Relaxed structures from a DFT study of an O vacancy near the interface of amorphous Al2O3 on bixbyite In2O3(001)

They can include metastable forms and reference structures, such as a clean host or a free molecule. Learned potentials proposed many of the starting structures, and made any amorphous part.

A reaction's end (Al44HIn48O137, charge +1), relaxed in r2SCAN:
230
Lattice="10.1571 0 0 0 10.1571 0 0 0 26.5713" pbc="T T T"
O 6.498 4.034 0.117
O 1.977 4.527 0.27
O 3.892 9.481 0.344
In 2.693 7.777 0.936
In 7.89 2.702 1.103
In 0.096 4.971 1.069
In 7.612 7.762 1.127
In 0.226 9.836 1.051
In 5.306 0.583 1.237
In 2.718 2.793 1.226
In 5.362 5.442 1.251
O 9.332 1.249 2.085
O 1.209 6.445 2.139
O 6.324 9.107 2.127
O 4.213 4.046 2.223
O 4.02 6.805 2.331
O 1.733 9.18 2.406
O 3.679 1.35 2.541
O 8.753 4.144 2.476
O 6.807 6.351 2.521
O 9.085 8.665 2.461
O 6.52 1.753 2.618
O 1.388 3.642 2.677
In 7.842 0.133 3.307
In 2.667 5.26 3.302
In 0.495 7.777 3.639
In 4.934 2.693 3.749
In 9.989 2.687 3.666
In 5.532 7.776 3.656
In 2.675 0.172 3.978
In 7.81 5.242 4.05
O 1.362 1.724 4.831
O 6.456 3.7 4.821
O 9.125 6.828 4.813
O 4.021 8.745 4.754
O 8.755 1.284 4.86
O 3.672 4.164 4.9
O 1.748 6.374 4.886
O 6.809 9.21 4.851
O 6.336 6.461 5.238
O 1.263 9.127 5.204
O 4.11 1.359 5.276
O 9.226 4.051 5.261
In 0.166 0.513 6.202
In 2.7 2.737 6.209
In 7.791 2.713 6.21
In 5.23 4.923 6.225
In 0.177 5.609 6.217
In 2.69 7.802 6.205
In 7.773 7.8 6.201
In 5.244 9.987 6.189
O 6.352 1.381 7.174
O 1.29 4.087 7.214
O 4.118 6.464 7.211
O 9.206 9.14 7.188
O 6.812 4.147 7.548
O 3.655 9.228 7.543
O 1.732 1.305 7.575
O 9.128 1.742 7.63
O 8.76 6.391 7.584
O 6.434 8.772 7.619
O 4.03 3.701 7.674
O 1.363 6.858 7.665
In 7.766 0.186 8.387
In 2.706 5.291 8.449
In 0.515 2.722 8.721
In 5.585 2.728 8.744
In 4.895 7.815 8.735
In 9.981 7.822 8.754
In 2.71 0.213 9.088
In 7.768 5.272 9.076
O 9.098 3.665 9.829
O 6.452 6.846 9.844
O 6.814 1.307 9.932
O 4.035 1.776 9.912
O 1.73 4.148 9.984
O 3.64 6.462 10.009
O 1.351 8.807 9.978
O 8.731 9.231 9.951
O 6.365 4.091 10.298
O 4.168 9.217 10.279
O 1.263 1.413 10.363
O 9.276 6.473 10.394
In 5.238 0.583 11.315
In 2.719 2.726 11.335
In 7.761 2.728 11.275
In 0.11 4.753 11.263
In 5.247 5.626 11.276
In 7.736 7.812 11.304
In 0.09 10.062 11.273
In 2.813 7.999 11.375
H 0.4 7.005 11.513
O 4.149 4.068 12.215
O 1.058 6.648 12.165
O 6.317 9.156 12.235
O 9.178 1.391 12.38
O 6.427 1.837 12.646
O 8.745 4.109 12.633
O 6.779 6.389 12.615
O 3.987 6.869 12.74
O 9.236 8.761 12.668
O 3.627 1.335 12.794
O 1.366 3.766 12.763
In 2.769 5.267 13.444
In 7.679 0.149 13.452
In 4.9 2.696 13.908
In 2.459 10.001 13.937
In 10.031 2.716 13.95
In 0.305 7.606 13.994
In 5.499 7.761 13.981
In 7.795 5.256 14.145
O 3.82 4.254 14.873
O 8.783 6.918 14.926
O 6.985 8.956 14.876
O 1.137 1.367 15.04
O 1.843 6.403 15.008
O 4.094 9.092 14.973
O 6.686 3.55 15.102
O 8.702 1.13 15.199
O 5.824 1.188 15.174
O 9.309 4.137 15.319
O 6.027 6.112 15.254
O 1.069 8.931 15.415
Al 7.249 1.977 15.792
Al 7.958 8.081 15.987
Al 4.713 0.172 16.095
Al 10.15 0.164 16.076
Al 6.031 4.728 16.291
O 3.454 1.331 16.411
O 1.572 3.843 16.364
Al 3.129 4.701 16.422
Al 1.669 7.252 16.632
Al 1.914 2.052 16.705
Al 0.021 4.745 16.71
O 9.135 9.045 16.917
O 4.672 4.018 17.174
O 0.115 6.472 17.177
O 7.471 4.853 17.394
O 7.035 7.565 17.36
O 0.633 1.056 17.515
O 7.288 2.029 17.55
O 2.864 6.084 17.51
O 5.564 9.854 17.558
O 1.477 8.459 17.98
O 9.746 3.905 18.298
Al 7.987 3.432 18.419
Al 7.596 6.297 18.411
Al 9.877 8.119 18.357
O 2.415 2.811 18.453
Al 4.156 3.103 18.589
Al 5.835 8.26 18.569
Al 6.499 0.766 18.704
O 4.122 7.929 18.928
Al 0.761 0.698 19.266
Al 2.603 8.699 19.32
O 5.007 1.746 19.391
Al 1.066 3.589 19.352
Al 3.32 6.174 19.377
O 6.208 6.562 19.399
O 8.912 6.936 19.44
O 6.812 9.366 19.588
O 9.752 9.519 19.593
O 2.463 0.25 19.74
O 6.916 3.876 19.715
O 4.26 4.518 19.651
O 7.711 1.412 20.019
O 0.299 2.181 20.163
O 1.844 4.921 20.183
O 2.104 7.326 20.282
Al 5.949 5.291 20.595
Al 8.238 9.813 20.648
Al 3.947 0.978 20.787
Al 6.505 2.533 20.919
O 4.289 6.239 21.2
Al 8.576 6.768 21.253
Al 3.723 4.221 21.429
O 3.116 2.461 21.5
Al 9.285 2.25 21.573
Al 1.664 6.162 21.621
O 5.554 1.201 21.742
O 7.322 5.654 21.725
O 5.466 3.924 21.79
O 7.906 8.356 21.791
O 3.748 9.482 21.765
O 9.185 0.517 22.005
O 10.06 6.107 22
O 7.777 2.929 22.097
Al 4.002 7.7 22.183
O 0.165 3.378 22.499
O 2.489 4.667 22.643
Al 1.845 2.848 22.808
O 1.508 0.965 22.938
O 2.411 7.342 22.851
Al 6.96 4.223 23.082
Al 2.949 10.14 23.201
Al 6.959 8.285 23.34
Al 0.02 0.068 23.393
Al 9.976 4.945 23.401
Al 5.75 1.176 23.485
O 5.234 7.727 23.477
O 0.127 8.565 23.948
O 6.92 10.011 23.981
O 4.123 0.915 24.119
O 6.188 2.722 24.163
O 8.452 4.659 24.166
O 6.143 5.382 24.164
O 7.967 7.366 24.433
Al 1.772 7.699 24.531
O 1.68 3.158 24.591
O 0.875 5.871 24.557
O 2.511 9.346 24.658
O 9.512 1.056 24.771
Al 4.85 6.358 24.879
Al 2.343 4.876 25.158
O 4.122 4.586 25.283
Al 7.508 5.785 25.259
Al 7.946 0.354 25.37
O 3.153 6.811 25.444
Al 9.466 7.769 25.389
Al 0.488 2.256 25.562
Al 5.288 3.278 25.566
Al 3.246 0.476 25.744
O 6.037 6.738 26.282
O 0.893 8.072 26.324
O 8.63 9.148 26.301
O 4.241 2.016 26.427
O 1.613 1.177 26.52
O 6.968 1.175 26.516
O 8.808 6.338 26.541
O 9.614 3.231 26.553

A reaction's end (Al44HIn48O137, charge +1), relaxed in HSE06:
230
Lattice="10.1571 0 0 0 10.1571 0 0 0 26.5713" pbc="T T T"
O 6.453 3.994 0.172
O 1.956 4.504 0.26
O 3.874 9.488 0.36
In 2.683 7.783 0.948
In 7.876 2.692 1.118
In 0.091 4.957 1.077
In 7.616 7.763 1.142
In 0.216 9.844 1.073
In 5.294 0.578 1.247
In 2.715 2.797 1.236
In 5.359 5.438 1.264
O 9.316 1.247 2.104
O 1.196 6.436 2.143
O 6.318 9.1 2.13
O 4.193 4.053 2.24
O 4.009 6.801 2.328
O 1.716 9.175 2.415
O 8.745 4.14 2.48
O 6.797 6.353 2.523
O 9.077 8.672 2.472
O 3.665 1.35 2.55
O 6.499 1.736 2.629
O 1.377 3.636 2.683
In 7.827 0.134 3.32
In 2.651 5.254 3.31
In 0.483 7.77 3.642
In 9.979 2.685 3.675
In 5.519 7.775 3.658
In 4.915 2.69 3.756
In 2.66 0.169 3.985
In 7.795 5.236 4.05
O 1.346 1.714 4.84
O 6.439 3.697 4.82
O 9.109 6.821 4.803
O 4.008 8.74 4.758
O 8.744 1.286 4.867
O 3.657 4.152 4.91
O 1.731 6.372 4.882
O 6.79 9.205 4.85
O 6.32 6.454 5.23
O 1.253 9.125 5.206
O 4.092 1.35 5.276
O 9.205 4.049 5.256
In 0.152 0.512 6.212
In 2.684 2.722 6.216
In 7.775 2.714 6.211
In 5.217 4.918 6.224
In 0.157 5.604 6.208
In 2.671 7.796 6.204
In 7.753 7.795 6.193
In 5.222 9.98 6.189
O 6.33 1.381 7.166
O 1.269 4.076 7.2
O 4.096 6.457 7.197
O 9.181 9.138 7.173
O 6.792 4.14 7.548
O 1.708 1.307 7.595
O 9.111 1.746 7.635
O 8.734 6.383 7.552
O 6.403 8.769 7.607
O 3.635 9.221 7.552
O 4.019 3.686 7.67
O 1.339 6.847 7.654
In 7.734 0.191 8.36
In 2.684 5.267 8.416
In 0.489 2.74 8.74
In 4.866 7.812 8.732
In 9.946 7.8 8.739
In 5.567 2.725 8.752
In 2.683 0.197 9.101
In 7.763 5.266 9.07
O 6.412 6.842 9.832
O 6.793 1.312 9.921
O 4.015 1.755 9.93
O 9.113 3.697 9.862
O 8.684 9.225 9.896
O 1.705 4.165 9.971
O 3.625 6.414 9.962
O 1.301 8.797 9.954
O 6.358 4.091 10.287
O 9.198 6.465 10.328
O 4.082 9.175 10.315
O 1.246 1.393 10.36
In 0.011 10.07 11.181
In 5.212 0.552 11.297
In 2.681 2.737 11.323
In 7.76 2.752 11.26
In 0.137 4.921 11.285
In 5.245 5.627 11.264
In 2.702 7.836 11.287
In 7.73 7.801 11.268
O 4.135 4.071 12.172
O 6.329 9.166 12.201
O 9.155 1.399 12.35
O 1.24 6.52 12.397
O 6.404 1.83 12.618
O 8.738 4.154 12.617
O 6.786 6.397 12.603
O 9.207 8.796 12.587
H 1.962 9.242 12.575
O 1.345 3.733 12.715
O 4.02 6.893 12.681
O 3.577 1.328 12.82
In 7.681 0.151 13.414
In 2.744 5.303 13.405
In 4.904 2.732 13.844
In 9.987 2.788 13.877
In 0.305 7.666 13.868
In 5.507 7.757 13.933
In 7.807 5.288 14.142
In 2.548 0.144 14.278
O 3.76 4.19 14.803
O 6.993 8.959 14.847
O 8.848 6.946 14.884
O 4.147 9.073 14.934
O 1.046 1.552 15.063
O 6.684 3.574 15.08
O 0.943 9.166 15.087
O 8.64 1.149 15.169
O 5.77 1.244 15.194
O 9.3 4.159 15.311
O 6.052 6.125 15.253
O 2.186 6.305 15.324
Al 7.216 2.006 15.78
Al 7.983 8.084 15.949
Al 10.086 0.245 16.01
Al 4.756 0.127 16.076
O 3.299 1.133 16.22
Al 6.034 4.733 16.284
Al 3.077 4.839 16.306
O 1.569 3.872 16.431
Al 1.891 2.091 16.709
Al 10.147 4.699 16.73
Al 1.727 7.027 16.88
O 9.174 9.049 16.863
O 4.637 4.041 17.117
O 0.09 6.42 17.206
O 7.472 4.852 17.403
O 7.077 7.591 17.357
O 0.623 1.055 17.495
O 7.277 2.043 17.542
O 5.564 9.87 17.562
O 2.887 5.967 17.73
O 1.481 8.426 17.953
O 9.744 3.883 18.326
Al 9.852 8.161 18.33
Al 7.983 3.426 18.436
Al 7.608 6.307 18.405
O 2.445 2.758 18.454
Al 4.166 3.175 18.58
Al 5.854 8.274 18.571
Al 6.49 0.795 18.709
O 4.139 7.96 18.945
Al 0.766 0.713 19.247
Al 2.598 8.684 19.323
O 4.991 1.772 19.367
Al 1.102 3.58 19.359
O 6.209 6.565 19.383
O 8.912 6.968 19.436
Al 3.407 6.191 19.465
O 6.821 9.391 19.579
O 9.751 9.54 19.566
O 2.454 0.233 19.73
O 6.92 3.885 19.728
O 4.304 4.526 19.687
O 7.711 1.436 20.013
O 0.314 2.18 20.166
O 1.89 4.856 20.27
O 2.117 7.304 20.287
Al 5.965 5.296 20.605
Al 8.245 9.831 20.641
Al 3.941 0.991 20.776
Al 6.511 2.552 20.932
O 4.309 6.27 21.205
Al 8.586 6.785 21.251
Al 3.715 4.202 21.441
O 3.113 2.452 21.515
Al 9.297 2.262 21.577
Al 1.68 6.151 21.643
O 5.55 1.218 21.734
O 7.334 5.671 21.721
O 5.473 3.939 21.809
O 7.91 8.373 21.785
O 3.742 9.499 21.771
O 9.194 0.527 21.997
O 10.07 6.115 21.995
O 7.785 2.936 22.108
Al 4.004 7.721 22.202
O 0.171 3.394 22.5
O 2.526 4.66 22.697
Al 1.842 2.853 22.825
O 2.418 7.342 22.857
O 1.501 0.976 22.95
Al 6.96 4.229 23.097
Al 2.948 0.006 23.206
Al 6.959 8.308 23.335
Al 0.016 0.079 23.401
Al 9.979 4.959 23.401
Al 5.743 1.193 23.483
O 5.243 7.74 23.479
O 0.135 8.579 23.957
O 6.916 10.031 23.978
O 4.121 0.93 24.125
O 6.181 2.733 24.175
O 8.453 4.689 24.165
O 6.148 5.396 24.171
O 7.972 7.406 24.433
Al 1.779 7.704 24.54
O 1.662 3.153 24.6
O 0.884 5.875 24.551
O 2.521 9.351 24.655
O 9.5 1.063 24.774
Al 4.849 6.351 24.897
Al 2.342 4.867 25.151
Al 7.516 5.835 25.242
O 4.124 4.589 25.301
Al 7.938 0.36 25.377
Al 9.472 7.796 25.401
O 3.156 6.815 25.454
Al 0.477 2.258 25.578
Al 5.277 3.27 25.586
Al 3.236 0.479 25.754
O 6.044 6.724 26.291
O 0.899 8.085 26.329
O 8.633 9.163 26.317
O 4.222 2.01 26.438
O 1.595 1.176 26.533
O 6.957 1.167 26.528
O 8.807 6.359 26.538
O 9.592 3.224 26.566

A reaction's end (Al44HIn48O137, charge +1), relaxed in HSE06:
230
Lattice="10.1571 0 0 0 10.1571 0 0 0 26.5713" pbc="T T T"
O 6.468 4.021 0.149
O 1.96 4.505 0.258
O 3.888 9.501 0.355
In 2.699 7.793 0.939
In 7.888 2.709 1.104
In 0.099 4.975 1.065
In 7.624 7.777 1.138
In 0.228 9.847 1.06
In 5.308 0.593 1.237
In 2.728 2.806 1.231
In 5.372 5.455 1.265
O 9.334 1.26 2.088
O 1.214 6.447 2.138
O 6.334 9.118 2.128
O 4.212 4.065 2.225
O 4.026 6.818 2.333
O 1.736 9.19 2.405
O 3.69 1.367 2.543
O 8.763 4.154 2.468
O 6.815 6.368 2.52
O 9.094 8.684 2.466
O 6.521 1.755 2.619
O 1.401 3.652 2.68
In 7.851 0.151 3.307
In 2.671 5.272 3.301
In 0.511 7.79 3.63
In 4.944 2.712 3.743
In 10.005 2.699 3.658
In 5.546 7.795 3.655
In 2.691 0.188 3.971
In 7.83 5.26 4.039
O 4.043 8.771 4.749
O 1.383 1.737 4.824
O 6.472 3.722 4.804
O 9.142 6.845 4.797
O 6.827 9.226 4.848
O 8.78 1.302 4.85
O 3.69 4.179 4.892
O 1.763 6.397 4.879
O 9.242 4.074 5.24
O 6.362 6.482 5.225
O 1.286 9.147 5.193
O 4.131 1.377 5.269
In 0.195 0.536 6.194
In 2.722 2.749 6.199
In 7.816 2.737 6.185
In 5.254 4.948 6.2
In 0.192 5.633 6.2
In 2.708 7.83 6.189
In 7.798 7.82 6.191
In 5.267 10.01 6.183
O 6.391 1.401 7.151
O 1.309 4.107 7.183
O 4.142 6.496 7.176
O 9.239 9.159 7.176
O 6.847 4.176 7.524
O 3.683 9.243 7.54
O 1.749 1.33 7.573
O 9.157 1.774 7.607
O 4.064 3.734 7.641
O 8.788 6.415 7.552
O 6.458 8.802 7.61
O 1.384 6.891 7.653
In 7.814 0.208 8.351
In 2.732 5.315 8.381
In 0.524 2.761 8.711
In 5.636 2.767 8.7
In 4.92 7.831 8.72
In 10.003 7.832 8.76
In 2.734 0.22 9.079
In 7.815 5.29 9.06
O 4.097 1.78 9.817
O 6.472 6.868 9.823
O 6.896 1.358 9.888
O 9.164 3.715 9.855
O 1.738 4.227 9.927
O 8.775 9.265 9.924
O 3.687 6.432 9.953
O 1.378 8.821 10.01
O 1.312 1.428 10.334
O 6.413 4.107 10.272
O 9.245 6.483 10.324
O 4.144 9.199 10.301
In 5.366 0.561 11.171
In 2.761 2.837 11.171
In 5.308 5.646 11.25
In 7.82 2.777 11.272
In 0.171 4.926 11.285
In 7.8 7.812 11.277
In 2.775 7.851 11.302
In 0.11 10.096 11.253
O 4.197 4.075 12.159
O 6.403 9.182 12.168
O 9.193 1.405 12.379
O 1.283 6.516 12.361
O 3.739 1.374 12.52
H 3.097 0.64 12.58
O 6.449 1.843 12.615
O 8.793 4.157 12.62
O 6.833 6.397 12.597
O 9.279 8.793 12.643
O 1.4 3.689 12.679
O 4.061 6.883 12.681
In 7.72 0.134 13.427
In 2.768 5.283 13.378
In 4.965 2.757 13.844
In 10.071 2.741 13.897
In 0.307 7.561 13.899
In 5.539 7.713 13.953
In 7.817 5.239 14.149
In 2.39 9.875 14.397
O 3.734 4.144 14.789
O 6.995 8.934 14.844
O 8.808 6.918 14.892
O 0.961 1.337 15.108
O 6.682 3.52 15.102
O 4.168 8.915 15.061
O 8.588 1.058 15.229
O 5.697 1.215 15.186
O 6.044 6.049 15.213
O 2.08 6.225 15.247
O 9.316 4.114 15.294
O 0.954 8.772 15.492
Al 7.168 1.933 15.802
Al 7.945 8.045 15.976
Al 4.716 0.077 16.096
Al 10.015 0.163 16.134
O 3.221 0.997 16.235
Al 6.007 4.695 16.29
Al 3.005 4.827 16.284
O 1.543 3.782 16.395
Al 1.854 2 16.724
Al 10.15 4.681 16.723
Al 1.614 7.163 16.739
O 9.06 9.023 16.971
O 4.588 4.029 17.107
O 0.043 6.406 17.188
O 6.991 7.531 17.342
O 7.442 4.824 17.401
O 0.573 1.017 17.563
O 7.237 2.02 17.558
O 2.798 6.02 17.642
O 5.552 9.858 17.576
O 1.415 8.409 18.043
O 9.724 3.855 18.314
O 2.416 2.726 18.45
Al 7.96 3.406 18.434
Al 7.569 6.277 18.408
Al 9.816 8.127 18.401
Al 4.133 3.158 18.573
Al 5.817 8.249 18.582
Al 6.463 0.772 18.729
O 4.101 7.933 18.947
Al 0.733 0.676 19.307
O 4.964 1.763 19.373
Al 1.072 3.552 19.351
Al 3.311 6.159 19.408
O 6.192 6.559 19.407
Al 2.574 8.668 19.353
O 8.872 6.93 19.453
O 6.787 9.367 19.599
O 9.714 9.511 19.635
O 6.901 3.879 19.727
O 4.263 4.525 19.66
O 2.431 0.219 19.765
O 7.68 1.417 20.026
O 0.289 2.168 20.19
O 1.852 4.859 20.228
O 2.102 7.292 20.322
Al 5.93 5.292 20.609
Al 8.204 9.817 20.67
Al 3.92 0.985 20.783
Al 6.485 2.547 20.932
O 4.277 6.23 21.217
Al 8.555 6.766 21.268
Al 3.694 4.215 21.428
O 3.094 2.456 21.509
Al 9.271 2.253 21.596
O 5.529 1.21 21.739
O 7.303 5.654 21.736
Al 1.658 6.137 21.654
O 5.445 3.925 21.798
O 7.882 8.355 21.803
O 3.733 9.48 21.779
O 9.159 0.522 22.024
O 10.046 6.101 22.006
O 7.76 2.934 22.107
Al 3.982 7.696 22.195
O 0.147 3.378 22.522
O 2.483 4.657 22.672
Al 1.827 2.843 22.817
O 1.493 0.961 22.942
O 2.404 7.33 22.876
Al 6.946 4.232 23.092
Al 2.938 10.145 23.21
Al 0.008 0.071 23.405
Al 9.965 4.949 23.412
Al 6.937 8.297 23.352
Al 5.729 1.19 23.485
O 5.221 7.726 23.483
O 0.124 8.57 23.96
O 6.899 10.025 23.988
O 4.108 0.924 24.124
O 6.17 2.731 24.169
O 8.438 4.681 24.172
O 6.134 5.388 24.18
O 7.956 7.395 24.443
O 1.67 3.144 24.595
O 0.874 5.864 24.562
Al 1.77 7.704 24.552
O 2.505 9.354 24.669
O 9.503 1.058 24.783
Al 4.837 6.359 24.894
Al 2.33 4.858 25.148
O 4.109 4.596 25.28
Al 7.501 5.819 25.255
Al 7.935 0.361 25.374
Al 9.46 7.79 25.4
O 3.151 6.827 25.473
Al 0.481 2.257 25.577
Al 5.276 3.291 25.573
Al 3.238 0.488 25.752
O 6.035 6.736 26.29
O 0.889 8.084 26.334
O 8.626 9.163 26.313
O 4.232 2.024 26.43
O 1.603 1.182 26.535
O 6.967 1.18 26.526
O 8.804 6.358 26.543
O 9.602 3.237 26.556
